Relaxed surfaces of Gd2O3 (R-3m)

Miller indices refer to the conventional cell with roughly a = 3.7 Å, c = 70.9 Å. A slab's termination, or an adsorbate's site, needn't be the most stable one. Unless it was free, the lattice is the bulk crystal's, which may come from another functional.

A (10-17) slab (64 Gd and 96 O atoms), relaxed in r2SCAN with the first 78 atoms held:
160
Lattice="7.3719 0 0 -1.843 25.3393 0 0 0 29.9381" pbc="T T F"
O 0 11.419 12.035
O 3.686 11.419 12.035
O 1.843 7.431 12.148
O 5.529 7.431 12.148
O 0 3.281 12.311
O 3.686 3.281 12.311
Gd 1.843 21.515 12.269
Gd 5.529 21.515 12.269
Gd 0 9.156 12.73
Gd 3.686 9.156 12.73
Gd 1.843 12.349 12.862
Gd 5.529 12.349 12.862
O 0 22.451 13.095
O 3.686 22.451 13.095
O 1.843 18.068 13.329
O 5.529 18.068 13.329
O 0 14.077 13.443
O 3.686 14.077 13.443
Gd 1.843 25.161 13.375
Gd 5.529 25.161 13.375
Gd 1.843 2.994 13.512
Gd 5.529 2.994 13.512
O 1.843 10.086 13.558
O 5.529 10.086 13.558
O 0 5.703 13.792
O 3.686 5.703 13.792
Gd 1.843 15.806 14.025
Gd 5.529 15.806 14.025
Gd 0 18.998 14.157
Gd 3.686 18.998 14.157
Gd 1.843 6.64 14.617
Gd 5.529 6.64 14.617
O 0 24.873 14.576
O 3.686 24.873 14.576
O 1.843 20.724 14.739
O 5.529 20.724 14.739
O 0 16.735 14.852
O 3.686 16.735 14.852
O 0 1.877 14.969
O 3.686 1.877 14.969
O 1.843 12.357 15.086
O 5.529 12.357 15.086
O 0 8.369 15.199
O 3.686 8.369 15.199
Gd 0 22.453 15.321
Gd 3.686 22.453 15.321
O 1.843 4.219 15.362
O 5.529 4.219 15.362
Gd 1.843 10.094 15.782
Gd 5.529 10.094 15.782
Gd 0 13.287 15.913
Gd 3.686 13.287 15.913
O 1.843 23.389 16.146
O 5.529 23.389 16.146
Gd 1.843 0.76 16.426
Gd 5.529 0.76 16.426
O 0 19.007 16.38
O 3.686 19.007 16.38
O 1.843 15.015 16.495
O 5.529 15.015 16.495
Gd 0 3.932 16.563
Gd 3.686 3.932 16.563
O 0 11.024 16.609
O 3.686 11.024 16.609
O 1.843 6.642 16.843
O 5.529 6.642 16.843
Gd 0 16.744 17.076
Gd 3.686 16.744 17.076
Gd 1.843 19.937 17.208
Gd 5.529 19.937 17.208
O 0 0.472 17.627
O 3.686 0.472 17.627
Gd 0 7.578 17.669
Gd 3.686 7.578 17.669
O 0 21.662 17.79
O 3.686 21.662 17.79
O 1.843 17.674 17.904
O 5.529 17.674 17.904
O 0.003 4.093 8.224
O 3.69 3.933 8.319
Gd 1.87 5.177 8.458
Gd 5.511 5.181 8.458
O 1.842 10.497 8.935
O 5.531 10.498 8.935
O 3.686 6.806 9.016
O -0.002 6.869 9.058
O 1.843 25.31 9.293
O 1.612 1.524 9.57
O 5.768 1.516 9.568
Gd 1.838 8.382 9.661
Gd 5.533 8.383 9.661
Gd 3.69 2.21 9.803
Gd 0.002 11.423 9.816
Gd 3.687 11.416 9.816
Gd 0.001 2.75 10.093
O 0.002 17.033 10.249
O 3.687 17.032 10.248
Gd 0.077 24.798 10.427
Gd 3.607 24.793 10.429
O 0.001 9.243 10.536
O 3.686 9.233 10.527
O 1.84 13.23 10.499
O 5.529 13.231 10.499
O 1.784 4.82 10.569
O 5.592 4.819 10.568
Gd 0 14.882 10.983
Gd 3.687 14.881 10.982
Gd 1.846 17.979 11.104
Gd 5.532 17.982 11.104
O 5.529 23.624 11.08
O 1.842 23.712 11.474
Gd 3.687 5.564 11.598
Gd 0.001 5.781 11.619
O 1.844 15.789 11.827
O 5.53 15.79 11.827
O -0.007 19.834 11.78
O 3.687 19.834 11.78
O 1.856 0.772 12.248
O 5.514 0.771 12.247
O 1.83 2.981 17.69
O 5.543 2.983 17.691
O -0.002 13.304 18.111
O 3.685 13.303 18.111
O 1.85 9.258 18.158
O 5.528 9.258 18.158
Gd 1.842 23.311 18.319
Gd 5.528 23.529 18.34
O 0.001 5.38 18.464
Gd -0.003 11.114 18.835
Gd 3.683 11.11 18.834
O 3.686 5.468 18.858
Gd 1.843 14.211 18.955
Gd 5.528 14.211 18.956
O 0.003 15.862 19.439
O 3.686 15.861 19.439
O 1.842 19.85 19.402
O 5.529 19.859 19.411
O 0.059 24.273 19.369
O 3.623 24.274 19.37
Gd 1.766 4.294 19.511
Gd 5.607 4.3 19.51
O 1.841 12.06 19.689
O 5.528 12.06 19.69
Gd 3.685 1.004 19.845
Gd -0.004 1.544 20.135
Gd 1.841 17.67 20.122
Gd 5.528 17.677 20.123
Gd 0.005 20.711 20.277
Gd 3.682 20.71 20.277
O 2.074 2.229 20.368
O 5.29 2.237 20.37
O 0 3.782 20.645
O 1.845 22.223 20.88
O 5.529 22.286 20.922
O 0.001 18.596 21.003
O 3.684 18.595 21.003
Gd -0.027 23.915 21.48
Gd 3.704 23.912 21.48
O 5.524 25.16 21.619
O 1.84 25 21.714

A (01-12) slab (64 Gd and 96 O atoms), relaxed in r2SCAN with the first 64 atoms held:
160
Lattice="7.3719 0 0 0 24.3132 0 0 0 28.0995" pbc="T T F"
O 1.843 9.666 11.744
O 5.529 9.666 11.744
Gd 0 22.451 11.799
Gd 3.686 22.451 11.799
O 0 1.743 12.116
O 3.686 1.743 12.116
Gd 1.843 13.259 12.059
Gd 5.529 13.259 12.059
Gd 0 4.266 12.337
Gd 3.686 4.266 12.337
O 1.843 15.618 12.267
O 5.529 15.618 12.267
Gd 1.843 19.209 12.582
Gd 5.529 19.209 12.582
O 0 7.857 12.653
O 3.686 7.857 12.653
O 1.843 21.732 12.804
O 5.529 21.732 12.804
Gd 0 10.216 12.86
Gd 3.686 10.216 12.86
Gd 1.843 1.024 13.121
Gd 5.529 1.024 13.121
O 0 13.81 13.176
O 3.686 13.81 13.176
Gd 0 16.168 13.383
Gd 3.686 16.168 13.383
O 1.843 5.649 13.527
O 5.529 5.649 13.527
O 0 19.766 13.699
O 3.686 19.766 13.699
O 1.843 11.598 14.05
O 5.529 11.598 14.05
O 0 23.754 14.05
O 3.686 23.754 14.05
O 0 3.429 14.4
O 3.686 3.429 14.4
O 1.843 17.547 14.572
O 5.529 17.547 14.572
Gd 0 7.028 14.716
Gd 3.686 7.028 14.716
O 0 9.386 14.924
O 3.686 9.386 14.924
Gd 1.843 22.171 14.979
Gd 5.529 22.171 14.979
Gd 0 12.98 15.239
Gd 3.686 12.98 15.239
O 1.843 1.464 15.296
O 5.529 1.464 15.296
O 0 15.338 15.447
O 3.686 15.338 15.447
Gd 1.843 3.986 15.517
Gd 5.529 3.986 15.517
O 1.843 7.578 15.833
O 5.529 7.578 15.833
Gd 0 18.93 15.762
Gd 3.686 18.93 15.762
Gd 1.843 9.936 16.04
Gd 5.529 9.936 16.04
O 0 21.452 15.984
O 3.686 21.452 15.984
Gd 0 0.745 16.301
Gd 3.686 0.745 16.301
O 1.843 13.53 16.356
O 5.529 13.53 16.356
O 0.284 5.342 7.964
O 3.965 5.356 7.953
O 1.854 12.308 8.146
Gd 0.028 7.5 8.515
Gd 3.733 7.515 8.496
O 3.782 9.808 8.502
O 7.325 9.793 8.511
O 3.917 24.063 8.492
O 7.361 24.093 8.537
O 5.552 18.256 8.72
O 2.196 2.371 8.921
O 5.872 2.444 8.948
Gd 1.93 23.036 8.869
Gd 0.177 13.495 8.951
Gd 3.531 13.494 8.955
O 0.053 15.733 8.982
O 3.661 15.732 8.987
Gd 5.63 22.837 8.997
Gd 2.1 4.596 9.064
Gd 5.776 4.624 9.077
O 1.873 18.546 9.096
O 1.868 7.974 9.414
O 5.544 7.964 9.496
Gd 1.864 10.458 9.49
Gd 3.852 19.333 9.499
Gd 7.262 19.329 9.492
Gd 5.553 10.348 9.666
O 0.33 21.606 9.673
O 3.458 21.602 9.693
Gd 0.322 1.548 9.824
Gd 4.036 1.515 9.8
O 5.541 13.844 9.843
Gd 5.544 16.259 9.929
O 1.853 14.144 10.099
Gd 1.856 16.457 10.072
O 3.61 6.013 10.533
O 7.308 6.029 10.533
O 5.577 20.292 10.658
O 0.033 11.918 10.823
O 3.662 11.921 10.827
O 1.847 23.956 10.93
O 5.519 23.873 10.966
O 1.797 3.803 11.171
O 5.495 3.84 11.197
O 0.085 18.017 11.401
O 3.634 18.03 11.406
Gd 5.528 7.222 11.622
Gd 1.843 7.276 11.592
Gd 5.529 15.92 16.507
Gd 1.844 15.974 16.477
O 3.738 5.166 16.694
O 7.287 5.178 16.699
O 1.876 19.355 16.902
O 5.574 19.392 16.928
O 1.853 23.636 17.134
O 5.526 23.553 17.17
O 3.71 11.274 17.272
O 7.339 11.278 17.277
O 1.796 2.903 17.442
O 0.063 17.167 17.566
O 3.761 17.183 17.567
Gd 5.516 6.739 18.028
O 5.519 9.052 18.001
Gd 1.829 6.937 18.17
O 1.831 9.352 18.256
Gd 7.057 21.649 18.277
Gd 3.343 21.682 18.3
O 3.914 1.594 18.407
O 7.042 1.59 18.426
Gd 1.82 12.848 18.434
Gd 0.111 3.867 18.607
Gd 3.521 3.863 18.6
Gd 5.509 12.738 18.61
O 1.829 15.232 18.603
O 5.504 15.222 18.686
O 5.499 4.649 19.003
Gd 1.601 18.571 19.022
Gd 5.277 18.599 19.035
Gd 1.744 0.36 19.103
O 3.711 7.464 19.112
O 7.319 7.463 19.117
Gd 3.841 9.702 19.145
Gd 7.195 9.701 19.148
Gd 5.443 0.16 19.231
O 1.507 20.752 19.152
O 5.183 20.825 19.179
O 1.821 4.94 19.379
O 0.048 13.403 19.589
O 3.591 13.388 19.597
Gd 3.639 15.681 19.603
Gd 7.345 15.696 19.585
O 0.013 23.417 19.564
O 3.457 23.446 19.608
O 5.518 10.888 19.954
O 3.413 17.84 20.147
O 7.093 17.855 20.136

A (1 0 -1 10) slab (32 Gd and 48 O atoms, net moment 0.4 μB), relaxed in r2SCAN with the first 35 atoms held:
80
Lattice="3.686 0 0 0 26.4542 0 0 0 28.6804" pbc="T T F"
O 1.843 13.035 12.103
Gd 1.843 23.664 12.082
O 1.843 2.18 12.223
O 0 15.407 12.223
O 1.843 17.78 12.343
Gd 1.843 7.151 12.364
Gd 0 3.964 12.601
O 0 8.932 12.743
O 0 24.683 12.797
Gd 1.843 10.717 13.121
O 1.843 4.983 13.316
O 1.843 20.357 13.535
Gd 0 17.633 13.57
O 0 11.742 13.833
Gd 1.843 14.466 13.799
O 0 0.661 14.052
Gd 0 21.382 14.247
O 1.843 7.416 14.572
O 1.843 23.167 14.625
Gd 1.843 1.68 14.767
O 0 14.319 15.025
Gd 0 24.948 15.005
O 0 3.464 15.145
O 1.843 16.691 15.145
Gd 0 8.435 15.286
O 0 19.064 15.265
Gd 1.843 5.248 15.524
O 1.843 10.216 15.666
O 1.843 25.967 15.719
Gd 0 12.001 16.044
O 0 6.267 16.238
Gd 1.843 18.917 16.492
O 0 21.641 16.458
Gd 0 15.75 16.721
O 1.843 13.026 16.756
O 0 24.482 8.158
Gd 0 19.001 8.475
O 1.843 17.78 8.557
O 1.843 4.698 8.679
O 1.843 20.718 8.808
Gd 1.843 25.495 8.899
Gd 0 22.439 9.176
O 0 0.993 9.386
Gd 0 5.683 9.409
Gd 1.843 2.617 9.708
O 0 15.279 9.695
O 1.843 23.425 9.874
O 1.843 7.743 9.974
O 0 3.669 10.409
Gd 0 9.239 10.406
Gd 1.843 16.5 10.389
O 0 18.902 10.575
O 1.843 10.469 10.83
Gd 0 13.539 11.014
O 1.843 25.808 11.087
Gd 1.843 20.025 11.375
O 0 21.821 11.527
O 0 6.137 11.584
Gd 0 0.379 11.857
O 1.843 1.942 16.929
Gd 1.843 22.556 17.248
O 0 8.637 17.433
O 0 24.393 17.459
O 0 17.968 17.617
Gd 0 2.955 17.698
O 1.843 4.619 17.93
Gd 1.843 26.291 17.925
O 1.843 15.477 18.019
Gd 1.843 9.711 18.185
O 1.843 20.544 18.281
O 0 11.238 18.354
Gd 0 6.623 18.453
O 0 0.894 18.655
Gd 1.843 13.282 18.933
O 1.843 7.62 19.178
Gd 0 19.283 19.388
O 0 14.046 19.785
O 1.843 18.388 20.093
Gd 1.843 16.203 20.468
O 0 16.454 21.453

A (10-14) slab (32 Gd and 48 O atoms), relaxed in r2SCAN with the first 52 atoms held:
80
Lattice="3.686 0 0 0 24.591 0 0 0 32.4856" pbc="T T F"
O 0 5.038 12.207
Gd 0 16.701 12.319
O 1.843 9.176 12.56
Gd 0 1.473 12.834
Gd 1.843 19.853 12.845
O 0 13.148 12.943
O 1.843 17.521 13.255
Gd 1.843 4.604 13.364
Gd 0 10.816 13.353
O 0 21.492 13.637
Gd 1.843 13.968 13.879
O 1.843 1.039 13.99
O 0 7.258 13.978
O 1.843 11.636 14.289
Gd 1.843 23.136 14.429
O 0 3.315 14.671
O 0 15.61 14.671
Gd 1.843 8.085 14.913
O 1.843 19.585 15.053
O 1.843 5.591 15.351
O 0 23.963 15.364
Gd 1.843 17.253 15.462
O 0 9.729 15.704
Gd 1.843 2.026 15.978
Gd 0 20.405 15.989
O 1.843 13.7 16.087
O 0 18.073 16.399
Gd 0 5.157 16.508
Gd 1.843 11.368 16.497
O 1.843 22.045 16.781
Gd 0 14.52 17.023
O 0 1.592 17.134
O 1.843 7.81 17.122
O 0 12.189 17.433
Gd 0 23.689 17.573
O 1.843 3.867 17.815
O 1.843 16.163 17.815
Gd 0 8.637 18.057
O 0 20.137 18.197
O 0 6.143 18.495
O 1.843 24.515 18.508
Gd 0 17.806 18.606
O 1.843 10.281 18.848
Gd 0 2.578 19.122
Gd 1.843 20.958 19.133
O 0 14.252 19.231
O 1.843 18.626 19.543
Gd 0 11.921 19.641
Gd 1.843 5.709 19.652
O 0 22.597 19.925
Gd 1.843 15.073 20.167
O 1.843 2.144 20.278
O 1.843 7.339 7.375
Gd 0 7.068 8.341
O 0 4.824 9.101
O 1.843 12.537 9.75
O 0 8.845 9.781
Gd 1.843 4.525 10.216
Gd 1.843 10.278 10.2
O 1.843 6.663 10.686
Gd 0 13.33 10.709
O 0 11.131 11.204
Gd 0 7.524 11.721
O 1.843 15.15 11.677
O 1.843 2.632 11.881
O 0 19.015 11.895
O 0 4.55 20.604
O 1.843 12.758 20.59
O 0 16.624 20.809
Gd 1.843 24.25 20.765
O 1.843 20.642 21.281
O 0 0.519 21.8
Gd 1.843 18.443 21.776
Gd 0 2.657 22.27
Gd 0 21.495 22.285
O 0 19.237 22.736
O 1.843 22.928 22.705
O 1.843 2.358 23.384
Gd 1.843 0.114 24.145
O 0 24.434 25.11

A (10-14) slab (64 Gd and 96 O atoms), relaxed in r2SCAN with the first 56 atoms held:
160
Lattice="7.3719 0 0 0 24.591 0 0 0 27.9558" pbc="T T F"
O 1.843 6.966 11.868
O 5.529 6.966 11.868
Gd 0 23.854 12.141
Gd 3.686 23.854 12.141
Gd 1.843 17.643 12.152
Gd 5.529 17.643 12.152
O 0 10.938 12.25
O 3.686 10.938 12.25
O 1.843 15.311 12.562
O 5.529 15.311 12.562
Gd 1.843 2.394 12.671
Gd 5.529 2.394 12.671
Gd 0 8.606 12.66
Gd 3.686 8.606 12.66
O 0 19.282 12.944
O 3.686 19.282 12.944
Gd 1.843 11.758 13.186
Gd 5.529 11.758 13.186
O 0 5.048 13.285
O 3.686 5.048 13.285
O 1.843 23.42 13.298
O 5.529 23.42 13.298
O 1.843 9.426 13.596
O 5.529 9.426 13.596
Gd 1.843 20.926 13.736
Gd 5.529 20.926 13.736
O 0 1.105 13.978
O 3.686 1.105 13.978
O 0 13.401 13.978
O 3.686 13.401 13.978
Gd 1.843 5.875 14.22
Gd 5.529 5.875 14.22
O 1.843 17.375 14.36
O 5.529 17.375 14.36
O 1.843 3.381 14.658
O 5.529 3.381 14.658
O 0 21.753 14.671
O 3.686 21.753 14.671
Gd 1.843 15.043 14.77
Gd 5.529 15.043 14.77
O 0 7.519 15.012
O 3.686 7.519 15.012
Gd 0 18.195 15.296
Gd 3.686 18.195 15.296
Gd 1.843 24.407 15.285
Gd 5.529 24.407 15.285
O 1.843 11.49 15.394
O 5.529 11.49 15.394
O 0 15.863 15.706
O 3.686 15.863 15.706
Gd 0 2.947 15.815
Gd 3.686 2.947 15.815
Gd 1.843 9.158 15.804
Gd 5.529 9.158 15.804
O 1.843 19.835 16.088
O 5.529 19.835 16.088
O 0 5.666 7.481
O 3.686 5.716 7.459
Gd 1.857 4.624 7.768
Gd 5.515 4.624 7.768
O 1.807 16.215 8.025
O 5.565 16.215 8.025
O 0 12.63 8.116
O 0 24.208 8.441
Gd 1.667 14.052 8.538
Gd 5.704 14.052 8.538
O 0 21.152 8.54
O 1.886 2.548 8.567
O 5.486 2.548 8.567
O 3.686 21.465 8.763
Gd 3.686 16.947 8.928
Gd 1.688 22.688 9.017
Gd 5.684 22.688 9.017
O 1.895 10.157 9.106
O 5.477 10.157 9.106
Gd 0 17.178 9.056
O 3.686 14.553 9.284
Gd 0 1.554 9.485
Gd 1.851 7.917 9.493
Gd 5.52 7.917 9.493
O 0 14.932 9.546
Gd 3.686 1.597 9.606
O 1.865 5.526 9.754
O 5.507 5.526 9.754
Gd 0 11.147 9.818
O 3.686 23.975 9.76
Gd 3.686 11.026 10.037
O 1.793 18.617 9.992
O 5.579 18.617 9.992
O 0 8.515 10.348
O 3.686 8.584 10.407
Gd 3.686 20.126 10.456
O 0 22.609 10.513
Gd 0 20.303 10.569
O 1.852 12.861 10.741
O 5.52 12.861 10.741
Gd 3.686 5.35 11.13
Gd 0 5.356 11.12
O 3.686 16.704 11.121
O 1.702 0.739 11.165
O 5.669 0.739 11.165
O 0 16.804 11.281
O 0 3.142 11.364
O 3.686 3.064 11.369
O 2.019 21.238 11.438
O 5.353 21.238 11.438
Gd 3.686 14.461 11.568
Gd 0 14.488 11.698
Gd 3.686 12.313 16.258
Gd 0 12.34 16.388
O 1.667 5.564 16.518
O 5.705 5.564 16.518
O 0 23.737 16.587
O 3.686 23.659 16.592
O 3.686 9.997 16.674
O 1.984 1.471 16.791
O 5.388 1.471 16.791
O 0 10.097 16.834
Gd 3.686 21.445 16.836
Gd 0 21.451 16.826
O 1.834 13.94 17.214
O 5.538 13.94 17.214
O 3.686 4.193 17.442
Gd 3.686 6.499 17.386
Gd 0 6.676 17.5
O 0 18.217 17.548
O 3.686 18.287 17.608
Gd 0 15.775 17.919
O 1.892 8.184 17.964
O 5.48 8.184 17.964
Gd 3.686 15.653 18.139
O 0 2.827 18.196
O 1.822 21.275 18.203
O 5.55 21.275 18.203
Gd 0 0.613 18.35
O 3.686 11.869 18.41
Gd 3.686 0.656 18.47
Gd 1.834 18.883 18.463
Gd 5.538 18.883 18.463
O 0 12.248 18.672
Gd 1.998 4.113 18.938
Gd 5.374 4.113 18.938
Gd 3.686 9.623 18.9
O 1.791 16.644 18.85
O 5.581 16.644 18.85
Gd 0 9.853 19.028
O 0 5.336 19.193
O 3.686 5.65 19.416
Gd 2.018 12.748 19.419
Gd 5.354 12.748 19.419
O 1.8 24.254 19.389
O 5.572 24.254 19.389
O 3.686 2.594 19.513
O 3.686 14.171 19.839
O 1.879 10.586 19.931
O 5.493 10.586 19.931
Gd 1.829 22.178 20.188
Gd 5.543 22.178 20.188
O 0 21.083 20.497
O 3.686 21.138 20.477

A (1 0 -1 10) slab (32 Gd and 48 O atoms), relaxed in r2SCAN with the first 33 atoms held:
80
Lattice="3.686 0 0 0 26.4542 0 0 0 28.5605" pbc="T T F"
O 0 1.47 12.103
Gd 1.843 4.194 12.068
O 0 16.844 12.322
Gd 0 11.11 12.517
O 1.843 23.598 12.841
O 1.843 12.895 12.895
Gd 1.843 17.863 13.037
O 0 4.047 13.295
Gd 0 14.676 13.274
O 1.843 6.42 13.415
O 0 19.647 13.415
O 0 8.792 13.535
Gd 0 24.617 13.556
Gd 1.843 21.431 13.794
O 1.843 26.398 13.936
O 1.843 15.696 13.989
Gd 0 1.729 14.314
O 0 22.45 14.508
O 0 11.369 14.727
Gd 1.843 8.645 14.762
O 1.843 2.754 15.025
Gd 0 5.478 14.991
O 1.843 18.128 15.245
Gd 1.843 12.394 15.439
O 0 14.179 15.817
O 0 24.882 15.764
Gd 0 19.147 15.959
O 1.843 5.331 16.218
Gd 1.843 15.96 16.197
O 0 7.704 16.338
O 1.843 20.931 16.338
O 1.843 10.076 16.458
Gd 1.843 25.901 16.478
O 0 5.921 8.038
Gd 1.843 7.184 8.394
O 0 8.935 8.551
Gd 0 3.975 9.125
O 1.843 15.495 9.385
Gd 1.843 10.08 9.57
O 1.843 3.143 9.924
O 0 11.741 9.944
O 0 22.202 9.903
Gd 0 16.536 10.125
Gd 1.843 13.468 10.36
O 1.843 7.716 10.47
O 1.843 18.431 10.574
Gd 1.843 23.206 10.647
O 0 5.214 10.885
Gd 0 20.127 10.891
O 0 14.425 11.082
O 0 25.202 11.157
Gd 1.843 0.313 11.61
O 1.843 21.137 11.595
O 1.843 10.204 11.675
Gd 0 7.304 11.867
O 0 1.085 16.78
Gd 0 22.742 16.761
O 0 16.957 16.935
Gd 1.843 3 17.296
O 1.843 23.69 17.481
Gd 0 9.443 17.743
O 1.843 12.761 17.706
O 0 3.854 18.022
Gd 0 13.914 18.144
O 0 19.404 18.116
Gd 1.843 6.553 18.256
O 1.843 15.434 18.586
O 1.843 26.046 18.634
O 1.843 8.681 18.721
Gd 1.843 20.511 18.864
O 0 22.017 19.137
Gd 0 17.443 19.151
O 0 6.196 19.335
Gd 0 0.728 19.369
O 1.843 2.129 19.555
Gd 1.843 24.136 19.703
O 1.843 18.417 19.883
Gd 0 4.225 20.362
O 0 25.077 20.428
O 1.843 4.522 21.333

A (10-14) slab (64 Gd and 96 O atoms), relaxed in r2SCAN with the first 60 atoms held:
160
Lattice="7.3719 0 0 0 24.591 0 0 0 27.9558" pbc="T T F"
O 0 5.038 11.757
O 3.686 5.038 11.757
O 1.843 23.41 11.769
O 5.529 23.41 11.769
Gd 0 16.701 11.868
Gd 3.686 16.701 11.868
O 1.843 9.176 12.11
O 5.529 9.176 12.11
Gd 0 1.473 12.383
Gd 3.686 1.473 12.383
Gd 1.843 19.853 12.394
Gd 5.529 19.853 12.394
O 0 13.148 12.492
O 3.686 13.148 12.492
O 1.843 17.521 12.804
O 5.529 17.521 12.804
Gd 1.843 4.604 12.913
Gd 5.529 4.604 12.913
Gd 0 10.816 12.902
Gd 3.686 10.816 12.902
O 0 21.492 13.186
O 3.686 21.492 13.186
Gd 1.843 13.968 13.428
Gd 5.529 13.968 13.428
O 1.843 1.039 13.54
O 5.529 1.039 13.54
O 0 7.258 13.527
O 3.686 7.258 13.527
O 1.843 11.636 13.838
O 5.529 11.636 13.838
Gd 1.843 23.136 13.978
Gd 5.529 23.136 13.978
O 0 3.315 14.22
O 3.686 3.315 14.22
O 0 15.61 14.22
O 3.686 15.61 14.22
Gd 1.843 8.085 14.462
Gd 5.529 8.085 14.462
O 1.843 19.585 14.602
O 5.529 19.585 14.602
O 1.843 5.591 14.9
O 5.529 5.591 14.9
O 0 23.963 14.913
O 3.686 23.963 14.913
Gd 1.843 17.253 15.012
Gd 5.529 17.253 15.012
O 0 9.729 15.254
O 3.686 9.729 15.254
Gd 1.843 2.026 15.527
Gd 5.529 2.026 15.527
Gd 0 20.405 15.538
Gd 3.686 20.405 15.538
O 1.843 13.7 15.636
O 5.529 13.7 15.636
O 0 18.073 15.948
O 3.686 18.073 15.948
Gd 1.843 11.368 16.046
Gd 5.529 11.368 16.046
Gd 0 5.157 16.057
Gd 3.686 5.157 16.057
O 1.843 19.564 7.998
Gd 1.843 21.85 8.003
Gd 1.843 7.025 8.107
Gd 5.529 6.995 8.119
O 3.693 8.26 8.177
O 7.365 8.26 8.177
O 5.529 18.36 8.277
O 3.759 14.69 8.519
O 7.299 14.69 8.519
O 0.013 2.038 8.565
O 3.672 2.038 8.565
O 0.371 23.22 8.605
O 3.315 23.22 8.605
O 5.529 4.936 8.708
O 1.843 4.96 8.678
Gd 5.529 16.104 8.84
Gd 1.843 15.8 8.884
Gd 1.843 0.628 9.213
Gd 3.761 19.256 9.246
Gd 7.297 19.256 9.246
Gd 5.529 0.921 9.283
O 1.843 12.221 9.384
O 5.529 12.164 9.392
Gd 0.03 3.874 9.641
Gd 3.656 3.874 9.641
Gd 5.529 10.04 9.661
Gd 1.843 10.083 9.652
O 0.177 17.111 9.675
O 3.509 17.111 9.675
Gd 3.712 13.224 10.096
Gd 7.346 13.224 10.096
O 1.843 7.423 10.183
O 5.529 7.419 10.192
O 5.529 20.808 10.184
O 1.843 21.099 10.185
O 3.699 0.36 10.58
O 7.359 0.36 10.58
O 0.003 10.549 10.649
O 3.683 10.549 10.649
Gd 3.693 22.636 10.795
Gd 7.365 22.636 10.795
O 5.529 2.746 11.045
O 1.843 15.006 11.053
O 5.529 15.146 11.097
O 1.843 2.839 11.172
Gd 0.004 7.581 11.387
Gd 3.682 7.581 11.387
O 0.011 19.017 11.495
O 3.675 19.017 11.495
Gd 0 14.574 16.445
Gd 3.686 14.574 16.445
O 1.843 21.93 16.395
O 5.529 21.881 16.466
O 0.116 1.509 16.836
O 3.57 1.509 16.836
O 1.843 3.838 16.904
O 1.843 7.598 16.879
O 5.529 3.661 16.958
O 5.529 7.608 17.027
O 0.001 12.263 17.031
O 3.685 12.263 17.031
Gd 0.03 23.842 17.076
Gd 3.656 23.842 17.076
O 5.529 16.046 17.217
O 1.843 16.125 17.22
Gd 0.075 8.881 17.743
Gd 3.611 8.881 17.743
O 5.529 24.555 17.875
O 0.132 20.044 18.039
O 3.554 20.044 18.039
O 1.843 10.359 18.227
Gd 0.065 17.846 18.193
Gd 3.621 17.846 18.193
O 3.847 5.18 18.35
O 7.211 5.18 18.35
O 5.529 10.377 18.264
O 1.843 23.897 18.274
Gd 3.714 2.96 18.581
Gd 7.344 2.96 18.581
Gd 5.529 21.126 18.569
O 0.006 14.483 18.742
O 3.68 14.483 18.742
Gd 1.843 21.684 18.664
Gd 1.843 5.946 19.099
Gd 5.529 6.519 19.055
Gd 3.706 12.115 19.212
Gd 7.352 12.115 19.212
O 4.05 22.635 19.346
O 7.008 22.635 19.346
O 0.094 7.606 19.438
O 3.592 7.606 19.438
Gd 5.529 15.254 19.447
O 5.529 17.567 19.422
Gd 1.843 15.166 19.543
O 1.843 17.402 19.569
O 5.529 1.995 19.728
O 1.843 3.66 19.684
Gd 5.529 24.262 19.896
O 1.843 12.918 20.115
O 5.529 12.994 20.099
